Relaxed structures from a DFT study of Ta on W's site in free-standing monolayer 2H-WSe2

They can include metastable forms and reference structures, such as a clean host or a free molecule. Learned potentials proposed many of the starting structures, and made any amorphous part.

A slab (Se72TaW35, charge -1), relaxed in r2SCAN+rVV10:
108
Lattice="19.7951 0 0 -9.8975 17.143 0 0 0 19" pbc="T T F"
Se 0.001 1.936 7.818
Se 3.301 1.904 7.837
Se 6.601 1.903 7.835
Se 9.899 1.903 7.835
Se 13.197 1.903 7.837
Se 16.497 1.904 7.839
Se -1.652 4.769 7.834
Se 1.652 4.769 7.834
Se 4.949 4.762 7.835
Se 8.248 4.762 7.835
Se 11.548 4.761 7.835
Se 14.847 4.762 7.836
Se -3.299 7.622 7.833
Se 0 7.621 7.834
Se 3.299 7.621 7.833
Se 6.597 7.619 7.835
Se 9.897 7.619 7.835
Se 13.197 7.62 7.835
Se -4.945 10.475 7.833
Se -1.648 10.476 7.834
Se 1.649 10.476 7.834
Se 4.946 10.475 7.834
Se 8.246 10.476 7.836
Se 11.548 10.476 7.836
Se -6.591 13.327 7.834
Se -3.295 13.331 7.834
Se 0.002 13.331 7.834
Se 3.298 13.332 7.835
Se 6.593 13.327 7.836
Se 9.898 13.333 7.837
Se -8.218 16.174 7.819
Se -4.938 16.188 7.833
Se -1.645 16.187 7.834
Se 1.648 16.188 7.835
Se 4.941 16.188 7.835
Se 8.222 16.175 7.82
Ta 0.002 0 9.5
W -1.654 2.871 9.5
W 1.657 2.871 9.499
W 4.951 2.857 9.499
W 8.25 2.857 9.499
W 11.547 2.856 9.5
W 14.846 2.858 9.5
W -3.3 5.722 9.499
W 0 5.72 9.499
W 3.3 5.721 9.499
W 6.598 5.715 9.499
W 9.898 5.715 9.499
W 13.197 5.715 9.499
W -4.947 8.573 9.499
W -1.649 8.574 9.499
W 1.649 8.573 9.499
W 4.946 8.572 9.499
W 8.247 8.571 9.499
W 11.547 8.571 9.499
W -6.591 11.424 9.499
W -3.296 11.426 9.499
W 0.001 11.428 9.499
W 3.297 11.427 9.5
W 6.591 11.424 9.5
W 9.897 11.428 9.5
W -8.238 14.272 9.5
W -4.942 14.282 9.499
W -1.646 14.283 9.499
W 1.648 14.283 9.5
W 4.944 14.283 9.501
W 8.24 14.272 9.501
W -6.58 17.14 9.5
W -3.29 17.139 9.499
W 0.001 17.14 9.5
W 3.294 17.139 9.501
W 6.583 17.14 9.501
Se 0.001 1.936 11.181
Se 3.301 1.904 11.161
Se 6.6 1.903 11.162
Se 9.898 1.904 11.163
Se 13.197 1.904 11.164
Se 16.497 1.905 11.162
Se -1.652 4.77 11.165
Se 1.652 4.769 11.164
Se 4.949 4.762 11.162
Se 8.248 4.762 11.163
Se 11.547 4.762 11.163
Se 14.847 4.763 11.163
Se -3.299 7.622 11.164
Se 0 7.621 11.164
Se 3.298 7.621 11.164
Se 6.597 7.619 11.163
Se 9.897 7.619 11.163
Se 13.197 7.62 11.163
Se -4.945 10.475 11.165
Se -1.648 10.476 11.164
Se 1.649 10.476 11.164
Se 4.945 10.474 11.166
Se 8.247 10.476 11.163
Se 11.548 10.476 11.162
Se -6.591 13.326 11.164
Se -3.295 13.331 11.164
Se 0.001 13.331 11.165
Se 3.297 13.331 11.165
Se 6.593 13.327 11.166
Se 9.899 13.333 11.163
Se -8.217 16.174 11.181
Se -4.938 16.188 11.165
Se -1.645 16.187 11.165
Se 1.647 16.188 11.166
Se 4.941 16.188 11.167
Se 8.223 16.175 11.182

A slab (Se72TaW35, charge -1), relaxed in HSE06:
108
Lattice="19.7233 0 0 -9.8616 17.0809 0 0 0 19" pbc="T T F"
Se 0.001 1.933 7.822
Se 3.289 1.898 7.844
Se 6.576 1.897 7.842
Se 9.862 1.897 7.84
Se 13.148 1.898 7.839
Se 16.436 1.899 7.842
Se 4.931 4.745 7.842
Se 8.218 4.745 7.841
Se 11.505 4.745 7.84
Se 14.792 4.747 7.84
Se -1.647 4.754 7.838
Se 1.647 4.753 7.839
Se -3.287 7.595 7.838
Se 0 7.594 7.839
Se 3.287 7.594 7.839
Se 6.574 7.591 7.841
Se 9.861 7.592 7.84
Se 13.149 7.592 7.84
Se -4.928 10.437 7.838
Se -1.642 10.438 7.838
Se 1.643 10.438 7.838
Se 4.927 10.436 7.838
Se 8.217 10.437 7.84
Se 11.506 10.438 7.84
Se -6.568 13.278 7.839
Se -3.284 13.283 7.839
Se 0.001 13.283 7.838
Se 3.285 13.283 7.838
Se 6.569 13.278 7.838
Se 9.863 13.285 7.842
Se -8.186 16.115 7.822
Se -4.92 16.13 7.839
Se -1.64 16.13 7.839
Se 1.641 16.13 7.838
Se 4.922 16.13 7.837
Se 8.189 16.115 7.821
Ta 0.001 0 9.5
W 3.307 -0.001 9.502
W 16.419 -0.001 9.499
W 4.934 2.848 9.502
W 8.22 2.847 9.501
W 11.505 2.847 9.5
W 14.791 2.848 9.499
W -1.651 2.863 9.5
W 1.652 2.862 9.501
W -3.289 5.702 9.5
W 0 5.7 9.501
W 3.288 5.701 9.501
W 6.575 5.694 9.501
W 9.862 5.694 9.501
W 13.148 5.695 9.5
W -4.929 8.542 9.5
W -1.643 8.543 9.5
W 1.643 8.543 9.5
W 4.929 8.541 9.5
W 8.217 8.54 9.501
W 11.505 8.54 9.5
W -6.568 11.382 9.5
W -3.284 11.385 9.5
W 0 11.387 9.499
W 3.285 11.385 9.499
W 6.568 11.382 9.5
W 9.861 11.385 9.5
W -8.208 14.219 9.501
W -4.924 14.23 9.501
W -1.64 14.232 9.5
W 1.642 14.232 9.499
W 4.925 14.231 9.499
W 8.209 14.219 9.499
W -3.278 17.078 9.501
W 0.001 17.079 9.5
W 3.281 17.078 9.499
Se 0 1.932 11.179
Se 3.288 1.898 11.159
Se 6.577 1.897 11.162
Se 9.863 1.897 11.161
Se 13.148 1.897 11.159
Se 16.436 1.898 11.157
Se 4.931 4.746 11.162
Se 8.218 4.745 11.162
Se 11.506 4.745 11.161
Se 14.792 4.746 11.16
Se -1.647 4.754 11.162
Se 1.646 4.753 11.163
Se -3.287 7.595 11.162
Se 0 7.595 11.161
Se 3.286 7.595 11.162
Se 6.573 7.592 11.161
Se 9.862 7.592 11.161
Se 13.149 7.592 11.16
Se -4.927 10.437 11.162
Se -1.642 10.439 11.161
Se 1.643 10.439 11.161
Se 4.927 10.437 11.162
Se 8.216 10.438 11.16
Se 11.506 10.438 11.16
Se -6.568 13.278 11.162
Se -3.283 13.283 11.161
Se 0.001 13.283 11.161
Se 3.285 13.283 11.16
Se 6.568 13.279 11.16
Se 9.862 13.285 11.158
Se -8.187 16.114 11.179
Se -4.92 16.129 11.163
Se -1.639 16.129 11.162
Se 1.642 16.129 11.161
Se 4.922 16.13 11.161
Se 8.188 16.114 11.178

A slab (Se72TaW35, charge -2, net moment 1 μB), relaxed in r2SCAN+rVV10:
108
Lattice="19.7951 0 0 -9.8975 17.143 0 0 0 19" pbc="T T F"
Se 0 1.936 7.821
Se 3.299 1.904 7.838
Se 6.597 1.904 7.84
Se 9.897 1.904 7.838
Se 13.197 1.904 7.839
Se 16.496 1.905 7.838
Se -1.651 4.769 7.837
Se 1.651 4.769 7.837
Se 4.948 4.762 7.84
Se 8.248 4.762 7.84
Se 11.547 4.762 7.839
Se 14.847 4.762 7.84
Se -3.3 7.622 7.837
Se 0 7.621 7.837
Se 3.3 7.622 7.838
Se 6.598 7.619 7.838
Se 9.898 7.619 7.839
Se 13.198 7.62 7.838
Se -4.946 10.474 7.837
Se -1.649 10.477 7.839
Se 1.649 10.476 7.838
Se 4.946 10.474 7.837
Se 8.248 10.477 7.84
Se 11.547 10.477 7.84
Se -6.593 13.328 7.837
Se -3.297 13.332 7.837
Se 0 13.332 7.838
Se 3.297 13.332 7.837
Se 6.593 13.328 7.836
Se 9.898 13.333 7.838
Se -8.22 16.174 7.822
Se -4.941 16.188 7.837
Se -1.647 16.189 7.837
Se 1.646 16.189 7.837
Se 4.941 16.188 7.836
Se 8.221 16.175 7.821
Ta 0 0 9.5
W 3.315 0.001 9.5
W 9.897 0 9.5
W 16.479 0.001 9.499
W -1.659 2.871 9.5
W 1.659 2.87 9.5
W 4.946 2.856 9.5
W 8.25 2.856 9.5
W 11.545 2.856 9.5
W 14.849 2.856 9.499
W -3.298 5.721 9.5
W 0 5.72 9.5
W 3.298 5.72 9.5
W 6.598 5.716 9.5
W 9.898 5.714 9.5
W 13.197 5.716 9.5
W -4.949 8.572 9.5
W -1.649 8.572 9.5
W 1.649 8.572 9.5
W 4.949 8.571 9.5
W 8.246 8.571 9.5
W 11.549 8.57 9.5
W -6.592 11.426 9.5
W -3.298 11.429 9.5
W 0 11.428 9.5
W 3.298 11.429 9.5
W 6.592 11.426 9.5
W 9.897 11.432 9.5
W -4.943 14.282 9.5
W -1.649 14.285 9.5
W 1.65 14.285 9.5
W 4.944 14.283 9.499
W 8.241 14.271 9.5
W 11.554 14.271 9.5
W -3.294 17.138 9.5
W 3.294 17.138 9.499
Se 0 1.936 11.179
Se 3.299 1.905 11.162
Se 6.598 1.904 11.161
Se 9.898 1.904 11.162
Se 13.197 1.904 11.16
Se 16.496 1.904 11.161
Se -1.652 4.769 11.163
Se 1.651 4.769 11.163
Se 4.948 4.762 11.161
Se 8.248 4.762 11.161
Se 11.547 4.762 11.161
Se 14.847 4.761 11.16
Se -3.3 7.622 11.163
Se 0 7.621 11.163
Se 3.3 7.622 11.163
Se 6.598 7.619 11.163
Se 9.897 7.619 11.161
Se 13.198 7.619 11.162
Se -4.946 10.474 11.163
Se -1.648 10.477 11.162
Se 1.649 10.477 11.162
Se 4.946 10.474 11.162
Se 8.247 10.477 11.161
Se 11.547 10.477 11.161
Se -6.593 13.328 11.163
Se -3.297 13.332 11.163
Se 0 13.332 11.161
Se 3.298 13.332 11.162
Se 6.592 13.328 11.163
Se 9.897 13.333 11.162
Se -8.221 16.174 11.179
Se -4.941 16.188 11.164
Se -1.647 16.189 11.163
Se 1.647 16.189 11.162
Se 4.941 16.188 11.162
Se 8.22 16.175 11.178

A slab (Se72TaW35, charge +1), relaxed in HSE06:
108
Lattice="19.7233 0 0 -9.8616 17.0809 0 0 0 19" pbc="T T F"
Se -0.006 1.934 7.834
Se 3.297 1.904 7.834
Se 6.583 1.897 7.835
Se 9.858 1.896 7.835
Se 13.146 1.9 7.837
Se 4.932 4.746 7.841
Se 8.219 4.747 7.836
Se 11.507 4.743 7.84
Se 14.788 4.745 7.837
Se -1.647 4.775 7.816
Se 1.651 4.754 7.84
Se -3.287 7.594 7.841
Se -0.001 7.595 7.839
Se 3.289 7.599 7.832
Se 6.576 7.589 7.837
Se 9.859 7.588 7.836
Se 13.148 7.594 7.835
Se -4.929 10.435 7.835
Se -1.643 10.443 7.834
Se 1.644 10.437 7.837
Se 4.924 10.432 7.832
Se 8.217 10.436 7.841
Se 11.51 10.43 7.835
Se -6.571 13.278 7.844
Se -3.281 13.28 7.832
Se -0.004 13.281 7.834
Se 3.283 13.283 7.84
Se 6.569 13.273 7.839
Se 9.86 13.273 7.834
Se -8.179 16.109 7.801
Se -4.924 16.131 7.844
Se -1.641 16.13 7.835
Se 1.641 16.129 7.841
Se 4.902 16.119 7.816
Se 8.183 16.117 7.835
Se 16.445 1.891 7.856
W 3.288 0.013 9.5
W 6.585 0.001 9.5
W 9.86 0 9.5
W 13.152 0.001 9.5
W 4.941 2.841 9.5
W 11.499 2.84 9.5
W 14.791 2.847 9.5
W -1.644 2.918 9.5
W 1.663 2.855 9.5
W 8.22 2.851 9.5
W -0.007 5.693 9.5
W 3.29 5.712 9.5
W 6.576 5.693 9.5
W 9.863 5.692 9.5
W 13.151 5.701 9.5
W 16.437 5.689 9.5
W -4.932 8.541 9.5
W 1.646 8.54 9.5
W 4.931 8.54 9.5
W 8.219 8.538 9.5
W 11.502 8.535 9.5
W -1.643 8.551 9.5
W -3.287 11.386 9.5
W 0.001 11.386 9.5
W 3.288 11.384 9.5
W 6.559 11.375 9.5
W 9.872 11.38 9.5
W 13.152 11.377 9.5
W -4.915 14.224 9.5
W -1.643 14.233 9.5
W 1.634 14.227 9.5
W 4.928 14.24 9.5
W 8.219 14.211 9.5
W 11.494 14.226 9.5
W 6.512 17.044 9.5
Ta -9.818 17.055 9.5
Se 16.445 1.891 11.144
Se -0.006 1.935 11.166
Se 3.297 1.904 11.166
Se 6.583 1.897 11.165
Se 9.858 1.896 11.165
Se 13.146 1.9 11.163
Se 4.932 4.746 11.159
Se 8.219 4.747 11.165
Se 11.506 4.743 11.16
Se 14.788 4.745 11.163
Se -1.647 4.775 11.184
Se 1.651 4.754 11.16
Se -3.287 7.594 11.159
Se -0.001 7.595 11.161
Se 3.289 7.599 11.168
Se 6.576 7.589 11.163
Se 9.859 7.588 11.164
Se 13.148 7.594 11.165
Se -4.929 10.435 11.165
Se -1.643 10.443 11.166
Se 1.644 10.437 11.163
Se 4.924 10.432 11.168
Se 8.217 10.436 11.159
Se 11.51 10.43 11.166
Se -6.571 13.279 11.156
Se -3.281 13.281 11.168
Se -0.004 13.281 11.166
Se 3.283 13.283 11.161
Se 6.569 13.273 11.161
Se 9.86 13.273 11.166
Se -8.179 16.109 11.199
Se -4.924 16.131 11.156
Se -1.641 16.13 11.165
Se 1.641 16.129 11.159
Se 4.902 16.119 11.184
Se 8.183 16.117 11.165

A slab (Se72TaW35, charge +1), relaxed in rev-vdW-DF2:
108
Lattice="19.8263 0 0 -9.9132 17.1701 0 0 0 19" pbc="T T F"
Se -0.004 1.941 7.807
Se 3.309 1.913 7.816
Se 6.616 1.906 7.815
Se 9.911 1.906 7.816
Se 13.217 1.91 7.818
Se 16.53 1.903 7.83
Se -1.655 4.79 7.804
Se 1.659 4.778 7.818
Se 4.956 4.769 7.82
Se 8.262 4.772 7.817
Se 11.568 4.768 7.818
Se 14.867 4.769 7.818
Se -3.302 7.633 7.819
Se -0.001 7.633 7.819
Se 3.306 7.638 7.814
Se 6.611 7.63 7.817
Se 9.912 7.629 7.817
Se 13.218 7.634 7.816
Se -4.954 10.49 7.816
Se -1.651 10.497 7.816
Se 1.654 10.492 7.816
Se 4.951 10.488 7.814
Se 8.261 10.493 7.82
Se 11.57 10.488 7.815
Se -6.604 13.349 7.822
Se 6.604 13.345 7.818
Se 9.911 13.348 7.816
Se -3.297 13.35 7.813
Se -0.003 13.351 7.816
Se 3.302 13.354 7.819
Se -8.228 16.197 7.792
Se -4.95 16.215 7.822
Se -1.648 16.215 7.816
Se 1.652 16.213 7.819
Se 4.937 16.208 7.804
Se 8.231 16.203 7.807
W 3.309 0.007 9.5
W 6.618 0 9.5
W 13.219 0 9.5
W -1.652 2.91 9.5
W 1.665 2.873 9.5
W 4.965 2.856 9.5
W 8.262 2.865 9.5
W 11.561 2.858 9.5
W 14.87 2.861 9.5
W -3.304 5.722 9.5
W -0.004 5.723 9.5
W 3.306 5.739 9.5
W 6.609 5.723 9.5
W 9.916 5.722 9.5
W 13.219 5.729 9.5
W -4.954 8.585 9.5
W -1.651 8.594 9.5
W 1.653 8.586 9.5
W 4.959 8.584 9.5
W 8.261 8.585 9.5
W 11.563 8.583 9.5
W -6.604 11.439 9.5
W -3.304 11.446 9.5
W 0.004 11.445 9.5
W 3.304 11.445 9.5
W 6.596 11.438 9.5
W 9.923 11.442 9.5
W -4.941 14.299 9.5
W -1.651 14.309 9.5
W 1.645 14.303 9.5
W 4.956 14.312 9.5
W 8.258 14.291 9.5
W 11.562 14.301 9.5
W 6.567 17.145 9.5
Ta -9.895 17.16 9.5
W 0.002 17.168 9.5
Se -0.004 1.941 11.193
Se 3.309 1.913 11.184
Se 6.616 1.906 11.185
Se 9.911 1.906 11.184
Se 13.217 1.91 11.183
Se 16.53 1.903 11.17
Se -1.655 4.791 11.197
Se 1.659 4.778 11.182
Se 4.956 4.769 11.18
Se 8.262 4.772 11.183
Se 11.568 4.768 11.182
Se 14.867 4.769 11.183
Se -3.302 7.633 11.181
Se -0.001 7.633 11.181
Se 3.306 7.638 11.186
Se 6.611 7.63 11.184
Se 9.912 7.629 11.183
Se 13.218 7.634 11.184
Se -4.954 10.49 11.185
Se -1.65 10.497 11.185
Se 1.654 10.492 11.184
Se 4.951 10.488 11.187
Se 8.261 10.493 11.18
Se 11.57 10.488 11.185
Se -6.604 13.349 11.178
Se 6.604 13.345 11.183
Se 9.911 13.348 11.184
Se -3.297 13.35 11.188
Se -0.003 13.351 11.185
Se 3.303 13.354 11.181
Se -8.228 16.197 11.208
Se -4.95 16.215 11.178
Se -1.648 16.215 11.185
Se 1.652 16.213 11.181
Se 4.937 16.208 11.196
Se 8.231 16.203 11.193

A slab (Se72TaW35, net moment 1 μB), relaxed in rev-vdW-DF2:
108
Lattice="19.8263 0 0 -9.9132 17.1701 0 0 0 19" pbc="T T F"
Se -0.002 1.94 7.805
Se 3.306 1.91 7.82
Se 6.613 1.907 7.817
Se 9.912 1.906 7.818
Se 13.216 1.909 7.818
Se 16.526 1.906 7.827
Se -1.655 4.786 7.809
Se 1.657 4.779 7.817
Se 4.956 4.769 7.821
Se 8.261 4.771 7.819
Se 11.567 4.769 7.82
Se 14.869 4.77 7.819
Se -3.303 7.634 7.819
Se 0 7.634 7.82
Se 3.305 7.637 7.816
Se 6.609 7.631 7.818
Se 9.912 7.63 7.818
Se 13.218 7.633 7.818
Se -4.954 10.491 7.818
Se -1.651 10.495 7.817
Se 1.652 10.493 7.818
Se 4.952 10.49 7.816
Se 8.26 10.493 7.821
Se 11.569 10.491 7.818
Se -6.604 13.349 7.821
Se 6.604 13.347 7.819
Se -3.299 13.352 7.816
Se -0.001 13.352 7.817
Se 3.301 13.353 7.819
Se 9.913 13.351 7.818
Se -8.231 16.2 7.797
Se -4.948 16.214 7.82
Se -1.649 16.215 7.818
Se 1.65 16.214 7.819
Se 4.941 16.211 7.81
Se 8.232 16.202 7.804
W 3.315 0 9.5
W 6.616 -0.001 9.5
W 13.215 -0.001 9.5
W -1.654 2.897 9.499
W 1.662 2.877 9.5
W 4.962 2.858 9.5
W 8.262 2.863 9.5
W 11.563 2.859 9.5
W 14.868 2.861 9.499
W -3.304 5.727 9.5
W -0.002 5.725 9.5
W 3.304 5.735 9.5
W 6.609 5.724 9.5
W 9.914 5.723 9.5
W 13.219 5.727 9.5
W -4.955 8.585 9.5
W -1.652 8.591 9.5
W 1.653 8.587 9.5
W 4.956 8.585 9.5
W 8.261 8.585 9.5
W 11.564 8.584 9.5
W -6.603 11.44 9.5
W -3.303 11.446 9.501
W 0.001 11.446 9.5
W 3.304 11.446 9.5
W 6.598 11.44 9.5
W 9.918 11.444 9.5
W -4.945 14.303 9.501
W -1.65 14.307 9.501
W 1.647 14.305 9.5
W 4.952 14.309 9.5
W 8.257 14.294 9.499
W 11.567 14.3 9.5
Ta -9.904 17.165 9.5
W 0.001 17.168 9.5
W 6.579 17.154 9.499
Se -0.002 1.94 11.194
Se 3.306 1.91 11.18
Se 6.613 1.907 11.183
Se 9.912 1.906 11.182
Se 13.216 1.909 11.181
Se 16.526 1.906 11.172
Se -1.655 4.785 11.19
Se 1.657 4.779 11.183
Se 4.956 4.769 11.179
Se 8.261 4.771 11.182
Se 11.567 4.769 11.18
Se 14.869 4.769 11.181
Se -3.303 7.634 11.182
Se 0 7.633 11.18
Se 3.305 7.637 11.184
Se 6.609 7.631 11.182
Se 9.912 7.63 11.182
Se 13.218 7.633 11.182
Se -4.954 10.491 11.183
Se -1.651 10.495 11.184
Se 1.653 10.493 11.182
Se 4.952 10.49 11.184
Se 8.26 10.493 11.179
Se 11.568 10.49 11.183
Se -6.604 13.349 11.179
Se 6.604 13.347 11.18
Se -3.299 13.352 11.185
Se -0.001 13.352 11.184
Se 3.302 13.353 11.181
Se 9.912 13.351 11.182
Se -8.231 16.2 11.203
Se -4.948 16.214 11.181
Se -1.649 16.215 11.183
Se 1.651 16.214 11.181
Se 4.942 16.211 11.189
Se 8.232 16.202 11.194

A slab (Se162TaW80, net moment 1 μB), relaxed in r2SCAN+rVV10:
243
Lattice="29.6926 0 0 -14.8463 25.7145 0 0 0 19" pbc="T T F"
Se -0.002 1.939 7.828
Se 3.304 1.908 7.835
Se 6.605 1.905 7.834
Se 9.899 1.904 7.836
Se 13.197 1.905 7.835
Se 16.495 1.904 7.835
Se 19.792 1.904 7.834
Se 23.09 1.906 7.834
Se 26.397 1.903 7.847
Se -1.653 4.785 7.823
Se 1.655 4.774 7.834
Se 4.951 4.765 7.839
Se 8.25 4.764 7.835
Se 11.548 4.762 7.835
Se 14.846 4.762 7.835
Se 18.145 4.763 7.835
Se 21.444 4.763 7.837
Se 24.742 4.764 7.835
Se -3.301 7.626 7.837
Se 0.001 7.626 7.837
Se 3.302 7.628 7.832
Se 6.6 7.621 7.835
Se 9.898 7.62 7.836
Se 13.197 7.62 7.835
Se 16.496 7.619 7.835
Se 19.794 7.62 7.835
Se 23.093 7.622 7.834
Se -4.95 10.48 7.835
Se -1.649 10.482 7.833
Se 1.65 10.481 7.835
Se 4.949 10.479 7.835
Se 8.248 10.478 7.835
Se 11.548 10.476 7.835
Se 14.846 10.476 7.835
Se 18.145 10.477 7.835
Se 21.445 10.477 7.835
Se -6.598 13.335 7.835
Se -3.298 13.335 7.835
Se 0 13.335 7.835
Se 3.299 13.336 7.834
Se 6.598 13.334 7.835
Se 9.897 13.332 7.835
Se 13.196 13.333 7.836
Se 16.496 13.332 7.835
Se 19.795 13.333 7.835
Se -8.245 16.189 7.834
Se -4.948 16.19 7.835
Se -1.649 16.191 7.835
Se 1.649 16.191 7.835
Se 4.947 16.19 7.834
Se 8.246 16.189 7.835
Se 11.546 16.188 7.835
Se 14.846 16.188 7.834
Se 18.147 16.189 7.836
Se -9.892 19.043 7.834
Se -6.596 19.047 7.836
Se -3.297 19.047 7.835
Se 0 19.047 7.835
Se 3.297 19.047 7.835
Se 6.595 19.045 7.835
Se 9.891 19.041 7.832
Se 13.195 19.045 7.838
Se 16.499 19.043 7.834
Se -11.542 21.897 7.84
Se -8.242 21.902 7.833
Se -4.946 21.903 7.835
Se -1.649 21.904 7.835
Se 1.649 21.904 7.835
Se 4.944 21.902 7.833
Se 8.242 21.9 7.836
Se 11.541 21.895 7.836
Se 14.846 21.898 7.833
Se -13.161 24.743 7.807
Se 13.167 24.748 7.827
Se -9.887 24.761 7.838
Se -6.592 24.76 7.835
Se -3.296 24.761 7.834
Se -0.001 24.761 7.835
Se 3.296 24.761 7.835
Se 6.592 24.76 7.837
Se 9.876 24.754 7.823
W 3.309 0.004 9.5
W 6.61 0.001 9.5
W 9.903 -0.003 9.5
W 13.198 0 9.5
W 16.494 -0.001 9.5
W 19.789 0.001 9.5
W 23.091 0 9.5
W -1.652 2.906 9.499
W 1.664 2.873 9.5
W 4.956 2.854 9.5
W 8.25 2.859 9.5
W 11.549 2.858 9.5
W 14.846 2.857 9.5
W 18.145 2.858 9.5
W 21.44 2.854 9.5
W 24.738 2.859 9.499
W -3.3 5.719 9.5
W -0.003 5.718 9.5
W 3.301 5.729 9.5
W 6.603 5.718 9.5
W 9.899 5.714 9.5
W 13.197 5.715 9.5
W 16.495 5.714 9.5
W 19.793 5.716 9.5
W 23.095 5.72 9.5
W -4.953 8.576 9.5
W -1.65 8.581 9.5
W 1.654 8.577 9.5
W 4.95 8.575 9.5
W 8.249 8.574 9.5
W 11.548 8.572 9.5
W 14.847 8.571 9.5
W 18.145 8.572 9.5
W 21.444 8.572 9.5
W -6.598 11.431 9.5
W -3.299 11.431 9.5
W 0 11.431 9.5
W 3.3 11.433 9.5
W 6.599 11.43 9.5
W 9.898 11.429 9.5
W 13.197 11.428 9.5
W 16.495 11.428 9.5
W 19.795 11.429 9.5
W -8.247 14.285 9.5
W -4.948 14.286 9.5
W -1.649 14.288 9.5
W 1.65 14.287 9.5
W 4.948 14.286 9.5
W 8.247 14.285 9.5
W 11.545 14.284 9.5
W 14.847 14.284 9.5
W 18.146 14.284 9.5
W -9.893 17.14 9.5
W -6.597 17.142 9.5
W -3.298 17.143 9.5
W 0 17.143 9.5
W 3.299 17.143 9.5
W 6.595 17.14 9.5
W 9.895 17.14 9.5
W 13.196 17.138 9.5
W 16.495 17.14 9.5
W -11.541 19.989 9.5
W -8.245 19.999 9.5
W -4.945 19.998 9.5
W -1.649 20 9.5
W 1.648 19.999 9.5
W 4.946 19.999 9.5
W 8.245 19.994 9.5
W 11.534 19.991 9.5
W 14.851 19.996 9.5
W 13.195 22.839 9.499
W 16.493 22.847 9.5
W -9.886 22.851 9.501
W -6.595 22.855 9.5
W -3.297 22.857 9.5
W 0 22.857 9.5
W 3.298 22.856 9.5
W 6.59 22.852 9.5
W 9.89 22.858 9.5
Ta -14.818 25.698 9.5
W 11.506 25.692 9.499
Se -0.002 1.938 11.171
Se 3.304 1.908 11.165
Se 6.605 1.905 11.167
Se 9.9 1.904 11.164
Se 13.197 1.905 11.165
Se 16.495 1.904 11.165
Se 19.792 1.904 11.167
Se 23.091 1.906 11.165
Se 26.397 1.903 11.151
Se -1.653 4.785 11.176
Se 1.655 4.774 11.166
Se 4.951 4.765 11.162
Se 8.25 4.764 11.166
Se 11.548 4.762 11.165
Se 14.846 4.762 11.165
Se 18.145 4.763 11.165
Se 21.444 4.763 11.163
Se 24.742 4.764 11.164
Se -3.301 7.626 11.163
Se 0.001 7.625 11.163
Se 3.302 7.628 11.168
Se 6.6 7.621 11.165
Se 9.898 7.62 11.165
Se 13.197 7.62 11.165
Se 16.496 7.619 11.165
Se 19.794 7.62 11.165
Se 23.093 7.622 11.167
Se -4.95 10.48 11.165
Se -1.649 10.482 11.167
Se 1.651 10.481 11.165
Se 4.949 10.479 11.165
Se 8.248 10.478 11.166
Se 11.548 10.476 11.165
Se 14.846 10.476 11.165
Se 18.145 10.477 11.165
Se 21.445 10.477 11.165
Se -6.598 13.335 11.166
Se -3.298 13.335 11.165
Se 0 13.335 11.165
Se 3.299 13.336 11.166
Se 6.598 13.334 11.165
Se 9.897 13.332 11.166
Se 13.196 13.333 11.165
Se 16.496 13.332 11.165
Se 19.795 13.333 11.165
Se -8.245 16.189 11.166
Se -4.948 16.19 11.165
Se -1.649 16.191 11.166
Se 1.649 16.191 11.165
Se 4.947 16.19 11.166
Se 8.246 16.189 11.165
Se 11.546 16.188 11.165
Se 14.846 16.188 11.166
Se 18.147 16.189 11.164
Se -9.893 19.043 11.166
Se -6.596 19.047 11.165
Se -3.297 19.047 11.166
Se 0 19.047 11.166
Se 3.297 19.047 11.165
Se 6.595 19.045 11.165
Se 9.891 19.041 11.168
Se 13.195 19.045 11.162
Se 16.499 19.043 11.166
Se -11.543 21.897 11.161
Se -8.242 21.902 11.168
Se -4.946 21.903 11.165
Se -1.649 21.904 11.165
Se 1.649 21.904 11.165
Se 4.944 21.902 11.167
Se 8.243 21.901 11.164
Se 11.541 21.895 11.163
Se 14.846 21.898 11.166
Se -13.162 24.743 11.193
Se 13.167 24.748 11.172
Se -9.887 24.761 11.162
Se -6.592 24.76 11.166
Se -3.296 24.761 11.166
Se -0.001 24.761 11.166
Se 3.296 24.761 11.165
Se 6.592 24.76 11.163
Se 9.876 24.754 11.175
